Relaxed structures from a DFT study of these cases:
- a 2-atom Ir cluster on α-cristobalite SiO2(101) with 4.9 Si-CH3 per nm²
- a single Ir adatom on α-cristobalite SiO2(101) with 4.9 Si-CH3 per nm²
- a 3-atom Ir cluster on α-cristobalite SiO2(101) with 4.9 Si-CH3 per nm²
- a 4-atom Ir cluster on α-cristobalite SiO2(101) with 4.9 Si-CH3 per nm²
- a 5-atom Ir cluster on α-cristobalite SiO2(101) with 4.9 Si-CH3 per nm²
- a 6-atom Ir cluster on α-cristobalite SiO2(101) with 4.9 Si-CH3 per nm²

They can include metastable forms and reference structures, such as a clean host or a free molecule. Learned potentials proposed many of the starting structures, and made any amorphous part.

A slab (C8H32Ir3O56Si32, net moment 3 μB), relaxed in rev-vdW-DF2 with the first 40 atoms held:
131
Lattice="12.8567 0 0 -2.0524 12.6918 0 0 0 27.8" pbc="T T F"
H 7.08 2.814 2
H 3.353 5.987 2
H -0.375 9.16 2
H 8.755 12.333 2
H 1.73 0.184 2.474
H 10.859 3.357 2.474
H 7.132 6.53 2.474
H 3.405 9.703 2.474
O 5.86 1.102 3.332
O 2.133 4.275 3.332
O 11.262 7.448 3.332
O 7.535 10.621 3.332
Si 6.589 2.542 3.355
Si 2.862 5.715 3.355
Si -0.866 8.888 3.355
Si 8.264 12.061 3.355
Si 2.254 0.294 3.843
O 9.266 0.518 3.774
Si 11.383 3.467 3.843
O 5.539 3.691 3.774
Si 7.656 6.64 3.843
O 1.812 6.864 3.774
Si 3.929 9.813 3.843
O 10.942 10.037 3.774
O 0 2.816 3.898
O 9.129 5.989 3.898
O 5.402 9.162 3.898
O 1.675 12.335 3.898
Si 5.232 0.017 4.345
O 2.383 1.84 4.29
Si 1.505 3.19 4.345
O 11.512 5.013 4.29
Si 10.634 6.363 4.345
O 7.785 8.186 4.29
Si 6.907 9.536 4.345
O 4.058 11.359 4.29
O 7.806 2.577 4.414
O 4.078 5.75 4.414
O 0.351 8.923 4.414
O 9.48 12.096 4.414
Si 9.104 1.716 4.862
O 10.415 2.674 4.891
Si 5.376 4.888 4.86
O 6.688 5.848 4.892
Si 1.649 8.062 4.859
O 2.962 9.019 4.892
Si 10.78 11.236 4.859
O -0.765 12.191 4.893
O 5.287 0.663 5.846
O 1.538 3.805 5.856
O 10.681 6.985 5.853
O 6.943 10.152 5.856
O 8.885 1.1 6.345
O 5.15 4.276 6.343
O 1.418 7.458 6.345
O 10.575 10.613 6.349
Si 4.751 0.363 7.348
O 1.979 11.595 7.309
O 0.256 2.098 7.409
Si 1.008 3.535 7.37
O 9.409 5.244 7.376
Si 10.147 6.685 7.356
O 5.672 8.425 7.404
Si 6.399 9.872 7.36
O 11.019 0.532 7.84
Si 9.558 1.239 7.82
O 3.674 1.488 7.811
O 7.293 3.712 7.82
Si 5.825 4.407 7.816
O -0.034 4.707 7.801
O 3.556 6.874 7.819
Si 2.097 7.588 7.815
O 9.063 7.836 7.77
Si -1.588 10.787 7.806
O 5.351 11.027 7.799
O -0.132 10.081 7.858
O 9.734 2.795 8.265
O 5.998 5.964 8.268
O 2.305 9.148 8.253
Si 1.378 10.488 8.339
O -1.449 12.332 8.254
Si 12.495 0.964 8.414
O 2.233 3.581 8.445
Si 8.778 4.118 8.378
Si 5.037 7.284 8.387
O 7.629 9.93 8.44
O 5.945 0.393 8.457
O 11.343 6.759 8.457
O 8.58 0.502 8.884
Si 3.534 2.702 8.908
O 4.865 3.651 8.882
Si -0.19 5.899 8.915
O 1.123 6.873 8.892
Si 8.913 9.029 8.865
O 10.283 9.969 8.854
Si 5.215 12.228 8.908
C 8.66 4.686 10.137
C 1.353 11.154 10.078
H 0.541 11.946 10.086
C 12.388 1.495 10.18
H 7.933 5.507 10.22
C 4.898 7.83 10.153
H 11.511 2.146 10.32
H 4.04 8.51 10.267
H 2.299 11.613 10.394
H 0.422 2.048 10.511
H 9.621 5.033 10.538
H 5.791 8.359 10.514
C 3.357 2.109 10.65
C -0.36 5.278 10.646
C 8.813 8.446 10.625
C 5.07 11.594 10.64
H 11.726 4.502 10.743
H 4.32 10.8 10.747
H 12.279 0.607 10.826
H 2.523 1.408 10.794
H 8.309 3.857 10.77
H 4.727 6.958 10.802
H 9.386 7.518 10.769
H 1.116 10.271 10.767
H 7.763 8.245 10.9
H 4.285 1.608 10.967
H 0.596 4.846 10.976
H 6.044 11.19 10.956
Ir 10.449 10.138 11.1
H 3.198 2.968 11.32
H -0.608 6.11 11.324
H 4.812 12.412 11.33
H 9.049 9.136 11.591
Ir -0.336 11.17 11.763
Ir 10.785 10.86 13.355

A slab (C8H32Ir4O56Si32), relaxed in r2SCAN+rVV10 with the first 40 atoms held:
132
Lattice="12.8567 0 0 -2.0524 12.6918 0 0 0 27.8" pbc="T T F"
H 7.08 2.814 2
H 3.353 5.987 2
H -0.375 9.16 2
H 8.755 12.333 2
H 1.73 0.184 2.474
H 10.859 3.357 2.474
H 7.132 6.53 2.474
H 3.405 9.703 2.474
O 5.86 1.102 3.332
O 2.133 4.275 3.332
O 11.262 7.448 3.332
O 7.535 10.621 3.332
Si 6.589 2.542 3.355
Si 2.862 5.715 3.355
Si -0.866 8.888 3.355
Si 8.264 12.061 3.355
Si 2.254 0.294 3.843
O 9.266 0.518 3.774
Si 11.383 3.467 3.843
O 5.539 3.691 3.774
Si 7.656 6.64 3.843
O 1.812 6.864 3.774
Si 3.929 9.813 3.843
O 10.942 10.037 3.774
O 0 2.816 3.898
O 9.129 5.989 3.898
O 5.402 9.162 3.898
O 1.675 12.335 3.898
Si 5.232 0.017 4.345
O 2.383 1.84 4.29
Si 1.505 3.19 4.345
O 11.512 5.013 4.29
Si 10.634 6.363 4.345
O 7.785 8.186 4.29
Si 6.907 9.536 4.345
O 4.058 11.359 4.29
O 7.806 2.577 4.414
O 4.078 5.75 4.414
O 0.351 8.923 4.414
O 9.48 12.096 4.414
Si 9.103 1.719 4.846
Si 5.374 4.893 4.844
Si 1.647 8.065 4.847
Si 10.776 11.239 4.843
O 10.408 2.674 4.865
O 6.684 5.839 4.866
O 2.952 9.017 4.867
O -0.773 12.191 4.864
O 5.294 0.602 5.845
O 1.569 3.811 5.835
O 10.652 6.972 5.839
O 6.972 10.239 5.802
O 8.891 1.15 6.338
O 5.156 4.315 6.341
O 1.445 7.473 6.344
O 10.565 10.646 6.325
O 5.703 8.524 7.224
Si 1.014 3.58 7.329
Si 6.434 9.961 7.297
Si 4.766 0.448 7.358
O 0.215 2.187 7.387
Si 10.164 6.782 7.362
O 9.421 5.359 7.528
O 1.861 11.78 7.517
O 3.843 1.737 7.657
O 0.03 4.808 7.692
O 11.002 0.642 7.838
Si 9.537 1.316 7.811
Si 5.831 4.555 7.784
O 3.62 7.056 7.802
Si 2.15 7.704 7.779
O 9.151 7.966 7.758
O -0.185 10.156 7.838
Si -1.644 10.845 7.792
O 5.388 11.099 7.767
O 7.261 3.824 7.857
O 6.019 6.108 8.145
O 9.672 2.871 8.248
O 2.238 9.259 8.165
O -1.47 12.409 8.171
O 11.454 6.892 8.345
Si 5.124 7.467 8.319
O 5.983 0.469 8.419
Si 12.491 1.025 8.362
O 2.209 3.597 8.42
Si 8.747 4.195 8.437
O 7.648 9.993 8.369
Si 1.282 10.557 8.409
Si -0.189 5.937 8.828
O 8.583 0.559 8.864
Si 3.527 2.766 8.869
O 4.795 3.874 8.902
O 1.201 6.884 8.885
Si 8.95 9.151 8.856
O 10.24 10.138 8.866
Si 5.227 12.284 8.874
C 5.241 8.248 9.98
H 6.043 8.986 10.006
C 12.451 1.526 10.133
C 8.564 4.678 10.207
H 4.3 8.753 10.206
C 1.204 10.906 10.216
H 2.739 0.946 10.262
H 11.668 2.266 10.305
H 7.683 5.316 10.327
C 3.353 1.833 10.44
H 11.408 4.575 10.365
H 0.539 1.95 10.473
C -0.56 5.204 10.467
H 0.294 11.452 10.474
H 9.419 5.219 10.609
H 7.969 7.735 10.63
C 8.756 8.485 10.558
H 2.054 11.486 10.575
C 5.021 11.693 10.601
Ir 4.235 5.034 10.652
Ir 2.427 6.508 10.654
H 4.216 10.969 10.718
H 12.228 0.656 10.755
H 4.335 1.494 10.779
H 8.406 3.789 10.823
H 0.265 4.592 10.833
H 5.398 7.519 10.78
H 1.193 9.96 10.765
H 9.695 8.026 10.876
H 5.94 11.225 10.957
H 2.913 2.431 11.237
H -0.761 5.966 11.222
H 8.524 9.283 11.267
H 4.813 12.546 11.252
Ir 4.584 5.486 12.862
Ir 2.805 6.961 12.852

A slab (C8H32Ir4O56Si32, net moment 2 μB), relaxed in r2SCAN+rVV10 with the first 40 atoms held:
132
Lattice="12.8567 0 0 -2.0524 12.6918 0 0 0 27.8" pbc="T T F"
H 7.08 2.814 2
H 3.353 5.987 2
H -0.375 9.16 2
H 8.755 12.333 2
H 1.73 0.184 2.474
H 10.859 3.357 2.474
H 7.132 6.53 2.474
H 3.405 9.703 2.474
O 5.86 1.102 3.332
O 2.133 4.275 3.332
O 11.262 7.448 3.332
O 7.535 10.621 3.332
Si 6.589 2.542 3.355
Si 2.862 5.715 3.355
Si -0.866 8.888 3.355
Si 8.264 12.061 3.355
Si 2.254 0.294 3.843
O 9.266 0.518 3.774
Si 11.383 3.467 3.843
O 5.539 3.691 3.774
Si 7.656 6.64 3.843
O 1.812 6.864 3.774
Si 3.929 9.813 3.843
O 10.942 10.037 3.774
O 0 2.816 3.898
O 9.129 5.989 3.898
O 5.402 9.162 3.898
O 1.675 12.335 3.898
Si 5.232 0.017 4.345
O 2.383 1.84 4.29
Si 1.505 3.19 4.345
O 11.512 5.013 4.29
Si 10.634 6.363 4.345
O 7.785 8.186 4.29
Si 6.907 9.536 4.345
O 4.058 11.359 4.29
O 7.806 2.577 4.414
O 4.078 5.75 4.414
O 0.351 8.923 4.414
O 9.48 12.096 4.414
Si 9.101 1.719 4.846
Si 5.375 4.893 4.842
Si 1.649 8.065 4.844
Si 10.777 11.237 4.845
O 10.408 2.67 4.868
O 6.681 5.845 4.864
O 2.952 9.021 4.864
O -0.774 12.189 4.866
O 5.26 0.637 5.836
O 1.577 3.863 5.817
O 10.685 6.963 5.844
O 6.934 10.171 5.832
O 8.893 1.132 6.342
O 5.165 4.294 6.322
O 1.444 7.47 6.327
O 10.567 10.646 6.334
O 0.307 2.121 7.227
Si 4.769 0.388 7.349
Si 1.035 3.563 7.304
Si 10.146 6.74 7.348
O 5.596 8.462 7.306
Si 6.393 9.863 7.319
O 9.359 5.33 7.419
O 1.996 11.641 7.448
O 9.168 7.959 7.726
O 11.051 0.652 7.802
Si 9.585 1.307 7.79
O 3.732 1.542 7.783
O 7.272 3.772 7.833
Si 5.813 4.463 7.791
O -0.02 4.693 7.765
Si 2.084 7.613 7.802
O -0.158 10.142 7.82
Si -1.615 10.829 7.788
O 5.387 11.046 7.777
O 3.541 6.918 7.856
O 9.69 2.85 8.237
O 5.979 6.019 8.204
O 2.244 9.164 8.238
O -1.457 12.384 8.186
Si 12.555 1.044 8.272
Si 5.037 7.338 8.335
O 6.038 0.476 8.355
O 2.227 3.572 8.398
Si 8.749 4.176 8.38
O 11.362 6.744 8.417
O 7.595 9.84 8.384
Si 1.328 10.499 8.387
O 4.838 3.732 8.848
O 1.111 6.864 8.846
Si 5.229 12.249 8.843
O 8.641 0.496 8.864
Si 3.55 2.746 8.861
Si -0.186 5.89 8.858
Si 8.937 9.092 8.886
O 10.269 10.083 8.869
C -0.248 1.709 9.989
C 5.022 7.945 10.08
H 0.535 2.436 10.205
C 8.658 4.674 10.15
C 1.207 11.014 10.152
H 11.633 2.13 10.264
H 7.867 5.414 10.295
H 4.114 8.526 10.257
H 5.878 8.582 10.315
H 0.412 11.754 10.274
H 9.59 5.105 10.517
C 8.944 8.27 10.538
H 4.444 10.726 10.543
H 2.133 11.444 10.535
H 0.101 0.738 10.578
C 3.372 2.109 10.579
C -0.367 5.264 10.58
H 9.751 7.533 10.58
C 4.938 11.702 10.576
H 2.58 1.365 10.671
H 11.719 4.498 10.67
H 7.989 7.786 10.743
H 8.425 3.802 10.767
H 5.017 7.105 10.779
H 0.947 10.155 10.774
H 4.309 1.641 10.892
H 0.577 4.833 10.92
Ir 7.252 12.288 10.885
Ir 9.387 10.57 10.994
H 4.29 12.402 11.111
H 3.16 2.922 11.277
H -0.618 6.085 11.256
H 5.779 11.423 11.366
H 9.11 8.883 11.54
Ir 11.59 0.274 11.596
Ir 8.181 11.41 12.904

A slab (C8H32Ir4O56Si32, net moment 4 μB), relaxed in r2SCAN+rVV10 with the first 40 atoms held:
132
Lattice="12.8567 0 0 -2.0524 12.6918 0 0 0 27.8" pbc="T T F"
H 7.08 2.814 2
H 3.353 5.987 2
H -0.375 9.16 2
H 8.755 12.333 2
H 1.73 0.184 2.474
H 10.859 3.357 2.474
H 7.132 6.53 2.474
H 3.405 9.703 2.474
O 5.86 1.102 3.332
O 2.133 4.275 3.332
O 11.262 7.448 3.332
O 7.535 10.621 3.332
Si 6.589 2.542 3.355
Si 2.862 5.715 3.355
Si -0.866 8.888 3.355
Si 8.264 12.061 3.355
Si 2.254 0.294 3.843
O 9.266 0.518 3.774
Si 11.383 3.467 3.843
O 5.539 3.691 3.774
Si 7.656 6.64 3.843
O 1.812 6.864 3.774
Si 3.929 9.813 3.843
O 10.942 10.037 3.774
O 0 2.816 3.898
O 9.129 5.989 3.898
O 5.402 9.162 3.898
O 1.675 12.335 3.898
Si 5.232 0.017 4.345
O 2.383 1.84 4.29
Si 1.505 3.19 4.345
O 11.512 5.013 4.29
Si 10.634 6.363 4.345
O 7.785 8.186 4.29
Si 6.907 9.536 4.345
O 4.058 11.359 4.29
O 7.806 2.577 4.414
O 4.078 5.75 4.414
O 0.351 8.923 4.414
O 9.48 12.096 4.414
Si 9.102 1.72 4.845
Si 5.377 4.894 4.844
Si 1.648 8.07 4.828
Si 10.78 11.239 4.84
O 10.408 2.67 4.865
O 6.679 5.851 4.866
O 2.957 9.017 4.865
O -0.773 12.192 4.865
O 5.285 0.664 5.829
O 1.545 3.799 5.841
O 10.666 6.976 5.85
O 6.938 10.086 5.871
O 8.886 1.12 6.326
O 5.184 4.304 6.331
O 1.412 7.461 6.292
O 10.584 10.632 6.32
O 2.037 11.542 7.249
Si 4.762 0.32 7.315
O 0.25 2.058 7.321
Si 0.984 3.497 7.326
O 9.379 5.254 7.338
Si 10.17 6.661 7.356
Si 6.471 9.862 7.399
O 5.757 8.43 7.585
O 3.607 6.936 7.677
Si 2.116 7.554 7.732
O 10.998 0.555 7.809
Si 9.544 1.257 7.795
O 3.68 1.417 7.799
Si 5.81 4.398 7.815
O -0.078 4.621 7.761
O -0.124 10.129 7.794
Si -1.594 10.785 7.777
O 5.43 11.025 7.793
O 7.281 3.735 7.859
O 9.147 7.819 7.854
O 9.706 2.806 8.236
O 2.234 9.098 8.214
O -1.464 12.331 8.219
Si 12.49 0.95 8.327
O 5.946 5.934 8.325
Si 1.379 10.476 8.286
O 5.969 0.365 8.393
O 2.205 3.496 8.396
Si 8.779 4.137 8.351
O 11.384 6.644 8.423
Si 5.013 7.258 8.405
O 7.718 9.937 8.432
O 1.255 6.625 8.71
O 4.824 3.61 8.815
O 10.315 10.023 8.83
O 8.575 0.517 8.854
Si 3.515 2.651 8.851
Si -0.147 5.821 8.889
Si 9.018 9.071 8.872
Si 5.232 12.228 8.867
C 1.427 11.241 9.983
H 2.055 12.134 10.046
C 12.389 1.482 10.089
C 8.737 4.758 10.089
H 3.813 8.449 10.142
H 11.606 2.231 10.217
H 7.973 5.535 10.178
C 4.642 7.678 10.193
H 0.42 11.547 10.301
H 9.688 5.19 10.406
H 0.465 1.895 10.472
C -0.188 4.952 10.539
C 3.335 2.087 10.595
H 0.608 4.203 10.568
H 4.257 10.802 10.63
C 5.026 11.577 10.577
H 12.128 0.617 10.704
H 2.574 1.317 10.715
H 11.708 4.456 10.67
H 4.287 6.755 10.679
H 9.596 7.645 10.75
C 8.883 8.518 10.652
H 1.918 10.537 10.71
H 8.479 3.955 10.783
H 5.466 8.094 10.774
H 5.967 11.143 10.924
H 4.282 1.685 10.963
H 7.914 8.148 10.994
H 3.069 2.931 11.236
Ir 0.151 7.096 11.229
H 9.142 9.378 11.303
H 4.75 12.37 11.275
Ir 2.379 8.144 11.517
Ir 0.357 9.503 11.568
H -0.019 5.408 11.666
Ir 11.091 8.419 11.762

A slab (C8H32Ir4O56Si32, net moment 2 μB), relaxed in r2SCAN+rVV10 with the first 40 atoms held:
132
Lattice="12.8567 0 0 -2.0524 12.6918 0 0 0 27.8" pbc="T T F"
H 7.08 2.814 2
H 3.353 5.987 2
H -0.375 9.16 2
H 8.755 12.333 2
H 1.73 0.184 2.474
H 10.859 3.357 2.474
H 7.132 6.53 2.474
H 3.405 9.703 2.474
O 5.86 1.102 3.332
O 2.133 4.275 3.332
O 11.262 7.448 3.332
O 7.535 10.621 3.332
Si 6.589 2.542 3.355
Si 2.862 5.715 3.355
Si -0.866 8.888 3.355
Si 8.264 12.061 3.355
Si 2.254 0.294 3.843
O 9.266 0.518 3.774
Si 11.383 3.467 3.843
O 5.539 3.691 3.774
Si 7.656 6.64 3.843
O 1.812 6.864 3.774
Si 3.929 9.813 3.843
O 10.942 10.037 3.774
O 0 2.816 3.898
O 9.129 5.989 3.898
O 5.402 9.162 3.898
O 1.675 12.335 3.898
Si 5.232 0.017 4.345
O 2.383 1.84 4.29
Si 1.505 3.19 4.345
O 11.512 5.013 4.29
Si 10.634 6.363 4.345
O 7.785 8.186 4.29
Si 6.907 9.536 4.345
O 4.058 11.359 4.29
O 7.806 2.577 4.414
O 4.078 5.75 4.414
O 0.351 8.923 4.414
O 9.48 12.096 4.414
Si 9.104 1.719 4.846
Si 5.375 4.894 4.84
Si 1.647 8.064 4.846
Si 10.776 11.24 4.842
O 10.408 2.675 4.864
O 6.683 5.84 4.865
O 2.951 9.018 4.867
O -0.774 12.191 4.864
O 5.279 0.605 5.846
O 1.572 3.811 5.835
O 10.652 6.976 5.837
O 6.97 10.227 5.807
O 8.895 1.15 6.338
O 5.158 4.309 6.333
O 1.452 7.468 6.343
O 10.568 10.645 6.324
O 5.695 8.521 7.246
Si 1.015 3.575 7.327
Si 6.432 9.954 7.303
Si 4.76 0.46 7.365
O 0.212 2.184 7.379
Si 10.158 6.778 7.357
O 9.423 5.35 7.511
O 1.863 11.785 7.533
O 3.839 1.743 7.684
O 0.034 4.809 7.687
O 11.006 0.634 7.84
Si 9.542 1.311 7.811
O 7.273 3.81 7.838
Si 5.845 4.545 7.768
O 3.619 7.044 7.82
Si 2.153 7.701 7.778
O 9.142 7.957 7.758
O -0.18 10.153 7.835
Si -1.64 10.841 7.789
O 5.389 11.099 7.764
O 6.036 6.098 8.13
O 9.683 2.865 8.249
O 2.247 9.257 8.157
O -1.467 12.403 8.172
O 11.444 6.886 8.345
Si 5.13 7.445 8.33
O 5.991 0.476 8.412
Si 12.496 1.021 8.358
O 2.201 3.588 8.426
Si 8.753 4.188 8.425
O 7.646 9.986 8.376
Si 1.287 10.552 8.41
Si -0.193 5.936 8.822
O 8.588 0.555 8.864
Si 3.525 2.776 8.907
O 4.81 3.869 8.886
O 1.186 6.902 8.888
Si 8.951 9.145 8.855
O 10.244 10.129 8.86
Si 5.227 12.286 8.868
C 5.258 8.195 10.005
H 6.049 8.945 10.035
C 12.462 1.532 10.126
H 2.797 0.883 10.237
C 8.563 4.684 10.191
C 1.204 10.875 10.224
H 11.677 2.271 10.295
H 7.662 5.293 10.308
H 4.313 8.68 10.256
H 11.408 4.569 10.361
C 3.373 1.787 10.452
H 0.55 1.963 10.458
Ir 4.04 5.038 10.515
C -0.558 5.196 10.46
H 0.282 11.394 10.493
H 9.401 5.261 10.582
H 7.996 7.716 10.631
C 8.77 8.48 10.559
H 2.042 11.469 10.59
C 5.013 11.679 10.59
Ir 2.33 6.59 10.724
H 4.216 10.943 10.687
H 12.246 0.667 10.757
H 4.369 1.476 10.78
H 8.439 3.799 10.821
H 0.267 4.577 10.816
H 5.437 7.453 10.788
H 1.218 9.919 10.757
H 9.717 8.035 10.873
H 5.935 11.218 10.949
H -0.752 5.953 11.221
H 4.786 12.52 11.25
H 2.907 2.335 11.269
H 8.527 9.273 11.269
Ir 4.542 5.321 12.73
Ir 2.85 6.883 12.926

A slab (C8H32Ir4O56Si32, net moment 2 μB), relaxed in r2SCAN+rVV10 with the first 40 atoms held:
132
Lattice="12.8567 0 0 -2.0524 12.6918 0 0 0 27.8" pbc="T T F"
H 7.08 2.814 2
H 3.353 5.987 2
H -0.375 9.16 2
H 8.755 12.333 2
H 1.73 0.184 2.474
H 10.859 3.357 2.474
H 7.132 6.53 2.474
H 3.405 9.703 2.474
O 5.86 1.102 3.332
O 2.133 4.275 3.332
O 11.262 7.448 3.332
O 7.535 10.621 3.332
Si 6.589 2.542 3.355
Si 2.862 5.715 3.355
Si -0.866 8.888 3.355
Si 8.264 12.061 3.355
Si 2.254 0.294 3.843
O 9.266 0.518 3.774
Si 11.383 3.467 3.843
O 5.539 3.691 3.774
Si 7.656 6.64 3.843
O 1.812 6.864 3.774
Si 3.929 9.813 3.843
O 10.942 10.037 3.774
O 0 2.816 3.898
O 9.129 5.989 3.898
O 5.402 9.162 3.898
O 1.675 12.335 3.898
Si 5.232 0.017 4.345
O 2.383 1.84 4.29
Si 1.505 3.19 4.345
O 11.512 5.013 4.29
Si 10.634 6.363 4.345
O 7.785 8.186 4.29
Si 6.907 9.536 4.345
O 4.058 11.359 4.29
O 7.806 2.577 4.414
O 4.078 5.75 4.414
O 0.351 8.923 4.414
O 9.48 12.096 4.414
Si 9.101 1.719 4.846
Si 5.375 4.893 4.842
Si 1.649 8.065 4.844
Si 10.777 11.237 4.845
O 10.408 2.67 4.868
O 6.681 5.845 4.864
O 2.952 9.021 4.865
O -0.774 12.189 4.866
O 5.261 0.635 5.837
O 1.579 3.864 5.816
O 10.685 6.963 5.844
O 6.936 10.172 5.831
O 8.892 1.132 6.341
O 5.165 4.295 6.322
O 1.443 7.469 6.327
O 10.569 10.645 6.335
O 0.313 2.119 7.223
Si 1.039 3.562 7.303
O 5.607 8.458 7.303
Si 6.397 9.862 7.318
Si 4.77 0.385 7.35
O 9.368 5.327 7.425
Si 10.153 6.738 7.351
O 1.996 11.639 7.447
O 9.173 7.954 7.732
O 11.053 0.652 7.792
Si 9.586 1.305 7.787
O 3.736 1.54 7.786
O 7.276 3.773 7.826
Si 5.816 4.462 7.789
O -0.016 4.69 7.767
O 3.546 6.919 7.847
Si 2.088 7.61 7.8
O -0.157 10.141 7.823
Si -1.614 10.828 7.79
O 5.386 11.04 7.778
O 9.691 2.847 8.24
O 5.982 6.017 8.204
O 2.245 9.161 8.237
O -1.455 12.384 8.185
Si 12.556 1.044 8.267
Si 5.04 7.337 8.332
O 6.04 0.47 8.357
O 2.233 3.571 8.396
Si 8.751 4.174 8.382
O 11.373 6.747 8.414
O 7.602 9.844 8.381
Si 1.33 10.497 8.388
O 4.844 3.729 8.848
O 1.12 6.857 8.846
Si 5.232 12.244 8.844
O 8.644 0.491 8.859
Si 3.554 2.745 8.862
Si -0.179 5.887 8.86
Si 8.941 9.092 8.886
O 10.27 10.084 8.871
C -0.254 1.704 9.986
C 5.02 7.944 10.077
H 11.651 2.185 10.235
H 0.567 2.386 10.211
C 8.651 4.67 10.152
C 1.213 11.01 10.153
H 7.869 5.42 10.291
H 4.109 8.521 10.252
H 5.872 8.586 10.312
H 0.418 11.748 10.281
H 9.585 5.087 10.528
C 8.93 8.279 10.542
H 2.14 11.44 10.534
H 0.068 0.69 10.555
C 3.376 2.114 10.582
C -0.365 5.261 10.58
H 9.726 7.533 10.599
H 4.487 10.709 10.557
C 4.953 11.699 10.58
H 2.591 1.364 10.678
H 11.717 4.5 10.667
H 7.967 7.806 10.736
H 8.4 3.8 10.764
H 5.018 7.106 10.776
H 0.957 10.149 10.776
H 4.316 1.657 10.9
H 0.576 4.823 10.921
Ir 7.26 12.297 10.889
Ir 9.389 10.581 11.004
H 4.286 12.385 11.107
H 3.156 2.929 11.275
H -0.612 6.082 11.258
H 5.795 11.454 11.387
H 9.088 8.89 11.54
Ir 11.601 0.287 11.591
Ir 8.19 11.429 12.912

A slab (C8H32Ir4O56Si32), relaxed in r2SCAN+rVV10 with the first 40 atoms held:
132
Lattice="12.8567 0 0 -2.0524 12.6918 0 0 0 27.8" pbc="T T F"
H 7.08 2.814 2
H 3.353 5.987 2
H -0.375 9.16 2
H 8.755 12.333 2
H 1.73 0.184 2.474
H 10.859 3.357 2.474
H 7.132 6.53 2.474
H 3.405 9.703 2.474
O 5.86 1.102 3.332
O 2.133 4.275 3.332
O 11.262 7.448 3.332
O 7.535 10.621 3.332
Si 6.589 2.542 3.355
Si 2.862 5.715 3.355
Si -0.866 8.888 3.355
Si 8.264 12.061 3.355
Si 2.254 0.294 3.843
O 9.266 0.518 3.774
Si 11.383 3.467 3.843
O 5.539 3.691 3.774
Si 7.656 6.64 3.843
O 1.812 6.864 3.774
Si 3.929 9.813 3.843
O 10.942 10.037 3.774
O 0 2.816 3.898
O 9.129 5.989 3.898
O 5.402 9.162 3.898
O 1.675 12.335 3.898
Si 5.232 0.017 4.345
O 2.383 1.84 4.29
Si 1.505 3.19 4.345
O 11.512 5.013 4.29
Si 10.634 6.363 4.345
O 7.785 8.186 4.29
Si 6.907 9.536 4.345
O 4.058 11.359 4.29
O 7.806 2.577 4.414
O 4.078 5.75 4.414
O 0.351 8.923 4.414
O 9.48 12.096 4.414
Si 9.104 1.722 4.836
Si 5.374 4.89 4.848
Si 1.649 8.067 4.842
Si 10.778 11.242 4.838
O 10.408 2.676 4.865
O 6.679 5.846 4.864
O 2.952 9.023 4.866
O -0.775 12.196 4.866
O 5.236 0.609 5.848
O 1.531 3.837 5.819
O 10.727 6.983 5.831
O 6.93 10.14 5.855
O 8.915 1.122 6.317
O 5.185 4.283 6.333
O 1.459 7.48 6.332
O 10.579 10.654 6.325
Si 10.248 6.727 7.346
Si 4.893 0.431 7.416
Si 1.153 3.604 7.364
O 9.519 5.298 7.425
Si 6.544 9.921 7.412
O 0.541 2.129 7.548
O 11.19 0.686 7.597
O 5.819 8.495 7.572
O -0.025 10.188 7.626
Si 9.698 1.29 7.716
O 7.385 3.777 7.71
O 3.66 6.979 7.712
O 9.203 7.884 7.743
Si -1.521 10.791 7.741
O 2.118 11.701 7.665
Si 5.916 4.444 7.769
O 0.064 4.703 7.822
Si 2.183 7.621 7.768
O 3.863 1.587 7.866
O 5.519 11.063 7.914
O 9.809 2.837 8.173
O 6.073 5.999 8.174
O 2.333 9.168 8.232
O -1.396 12.325 8.242
O 6.259 0.566 8.267
Si 12.602 0.975 8.349
O 2.475 3.794 8.268
Si 8.847 4.134 8.323
O 11.49 6.806 8.385
Si 5.113 7.292 8.384
O 7.859 10.003 8.362
Si 1.386 10.471 8.393
O 8.864 0.486 8.834
Si 9.111 9.081 8.835
O 10.473 9.972 8.834
Si 3.654 2.846 8.871
O 5.022 3.72 8.906
Si -0.081 5.934 8.87
O 1.252 6.865 8.852
Si 5.408 12.356 8.901
C 12.261 1.41 10.11
H 11.61 2.286 10.149
C 8.654 4.594 10.101
H 7.948 5.42 10.205
C 4.87 7.612 10.183
C 0.841 10.628 10.18
H 0.315 9.677 10.35
H 0.1 11.423 10.279
H 2.334 1.543 10.391
H 4.373 8.57 10.359
C 3.14 2.279 10.543
C 8.971 8.363 10.526
H 11.731 0.584 10.593
H 8.231 3.731 10.634
H 9.586 4.877 10.591
C -0.295 5.332 10.597
H 4.234 6.821 10.59
H 6.614 9.725 10.558
H 0.296 1.63 10.697
H 11.735 4.627 10.682
H 5.803 7.608 10.748
H 9.822 7.69 10.666
H 8.06 7.779 10.659
H 0.613 4.819 10.923
Ir 2.841 11.574 10.938
Ir 5.161 11.925 11.127
H 2.718 3.067 11.176
H 1.409 10.562 11.229
H -0.478 6.158 11.287
H 9.005 9.121 11.308
C 6.525 10.435 11.375
H 7.471 10.992 11.45
Ir 4.566 1.126 11.457
Ir 6.833 1.492 11.618
H 6.343 9.903 12.317
H 3.651 1.372 12.708
